Relaxed surfaces of AgInSe2O8 (C2/m)

Miller indices refer to the conventional cell with roughly a = 8.7 Å, b = 5.7 Å, c = 7.6 Å, beta = 92.1°. A slab's termination, or an adsorbate's site, needn't be the most stable one. Unless it was free, the lattice is the bulk crystal's, which may come from another functional.

A (001) slab (4 Ag, 4 In, 32 O and 8 Se atoms), relaxed in r2SCAN:
48
Lattice="5.6086 0 0 0 8.4284 0 0 0 29.2158" pbc="T T F"
Ag 0 0.079 7.526
O 2.804 1.612 7.72
O 0 6.219 7.783
Se 2.804 1.06 9.23
O 1.331 4.388 9.22
O 4.278 4.388 9.22
Se 0 5.367 9.161
O 1.458 0.088 9.435
O 4.15 0.088 9.435
O 2.804 2.113 10.491
O 0 6.251 10.564
In 2.804 4.225 10.761
In 0 8.301 11.051
O 0 1.983 11.235
O 2.804 6.297 11.249
O 1.351 3.978 12.378
O 4.257 3.978 12.378
Se 0 3.017 12.523
O 1.465 8.135 12.621
O 4.144 8.135 12.621
Se 2.804 7.135 12.673
O 0 2.329 13.985
O 2.804 6.278 14.033
Ag 2.804 3.929 14.498
Ag 0 0.082 14.718
O 2.804 1.682 15.23
O 0 6.161 15.183
Se 0 5.305 16.543
O 1.339 4.305 16.595
O 4.269 4.305 16.595
Se 2.804 0.995 16.693
O 1.453 0.033 16.838
O 4.155 0.033 16.838
O 2.804 2.028 17.981
O 0 6.143 17.967
In 2.804 4.139 18.165
In 0 8.215 18.455
O 0 1.899 18.725
O 2.804 6.189 18.652
O 1.346 3.923 19.781
O 4.263 3.923 19.781
Se 0 2.952 19.986
O 1.473 8.052 19.996
O 4.135 8.052 19.996
Se 2.804 7.073 20.055
O 2.804 6.221 21.433
O 0 2.4 21.496
Ag 2.804 3.932 21.69

A (001) slab (2 Ag, 2 In, 16 O and 4 Se atoms), relaxed in r2SCAN with the first 9 atoms held:
24
Lattice="5.062 0 0 1.9549 4.6693 0 0 0 28.6168" pbc="T T F"
O 4.461 1.353 12.497
O 2.971 3.592 12.497
Se 4.535 3.018 12.596
O 5.179 3.446 14.009
Ag 0.084 0.056 14.608
O 2.007 1.335 15.207
Se 2.651 1.764 16.62
O 4.215 1.189 16.719
O 2.725 3.428 16.719
Ag 0.114 0.076 7.404
O 2.042 1.359 7.638
Se 2.593 1.726 9.141
O 4.151 1.12 9.268
O 2.636 3.397 9.268
O 1.75 1.164 10.427
In 0.022 0.015 10.974
O 5.291 3.521 11.193
O 1.85 1.231 17.945
In 0.108 0.072 18.398
O 5.379 3.579 18.567
O 4.521 1.429 19.876
O 3.065 3.619 19.876
Se 4.63 3.081 19.977
O 5.349 3.56 21.325

A (10-1) slab (4 Ag, 4 In, 32 O and 8 Se atoms), relaxed in r2SCAN:
48
Lattice="5.6086 0 0 0 11.2976 0 0 0 24.9679" pbc="T T F"
O 0 3.666 6.817
O 1.341 6.861 7.28
O 4.268 6.861 7.28
O 0 9.19 7.486
Se 0 7.628 7.896
Se 0 3.592 8.414
In 2.804 5.78 8.381
Ag 0 11.271 8.544
O 0 2.122 9.13
O 1.364 4.37 9.076
O 4.244 4.37 9.076
O 0 7.33 9.534
O 2.804 0.874 9.933
O 2.804 7.029 10.065
O 1.461 9.87 10.122
O 4.147 9.87 10.122
Se 2.804 10.713 10.629
Ag 2.804 3.097 10.749
In 0 8.647 11.186
Se 2.804 6.703 11.69
O 2.804 5.14 12.062
O 1.462 7.486 12.306
O 4.147 7.486 12.306
O 2.804 10.696 12.278
O 1.343 2.06 12.662
O 4.266 2.06 12.662
O 0 10.147 12.69
O 0 4.405 12.906
Se 0 2.842 13.278
In 2.804 0.899 13.782
Ag 0 6.448 14.219
Se 0 10.13 14.339
O 1.343 10.973 14.846
O 4.265 10.973 14.846
O 0 2.516 14.903
O 0 8.672 15.035
O 2.804 2.215 15.434
O 2.804 7.423 15.838
O 1.44 5.176 15.892
O 4.169 5.176 15.892
Ag 2.804 9.572 16.424
In 0 3.765 16.587
Se 2.804 5.953 16.554
Se 2.804 1.917 17.072
O 2.804 0.355 17.482
O 1.464 2.684 17.688
O 4.145 2.684 17.688
O 2.804 5.879 18.151

A (11-2) slab (4 Ag, 4 In, 32 O and 8 Se atoms), relaxed in r2SCAN with the first 20 atoms held:
48
Lattice="5.062 0 0 -1.0678 11.964 0 0 0 25.0302" pbc="T T F"
Se -0.541 6.253 10.547
O 3.309 11.675 10.639
O 0.033 2.291 10.748
Ag 1.955 3.667 11.07
In 3.952 9.649 11.07
O 3.877 5.042 11.391
O -0.467 7.622 11.5
Se 4.45 1.08 11.592
O 2.886 1.469 12.026
O 0.636 10.357 12.048
O 0.166 0.643 12.982
O 2.978 9.53 13.005
Se 1.414 9.92 13.438
O 1.269 3.378 13.53
O 1.987 5.958 13.639
In 1.913 1.351 13.961
Ag 3.91 7.333 13.961
O 0.77 8.708 14.282
O 1.488 11.288 14.391
Se 1.343 4.746 14.483
O 2.491 2.219 6.6
O 1.376 4.81 6.668
Se 1.57 3.271 7.41
O 1.454 7.971 7.714
O 0.103 2.699 7.809
O 2.12 10.575 7.903
Ag 3.962 0.784 7.96
In 1.962 6.012 8.299
Se 1.467 9.331 8.699
O 2.386 3.878 8.774
O 3.874 6.555 9.039
O -0.093 9.645 9.141
O 2.272 8.851 10.07
O 1.056 5.918 10.206
O -0.253 5.081 14.824
O 3.593 2.149 14.96
O 0.895 1.354 15.89
O 1.99 4.445 15.991
Se 4.397 1.669 16.331
O 3.479 7.122 16.256
In 3.903 4.988 16.731
O 3.745 0.425 17.127
Ag 1.902 10.215 17.071
O 0.699 8.3 17.221
O 4.411 3.028 17.316
Se 4.295 7.729 17.62
O 4.489 6.19 18.362
O 3.373 8.781 18.43
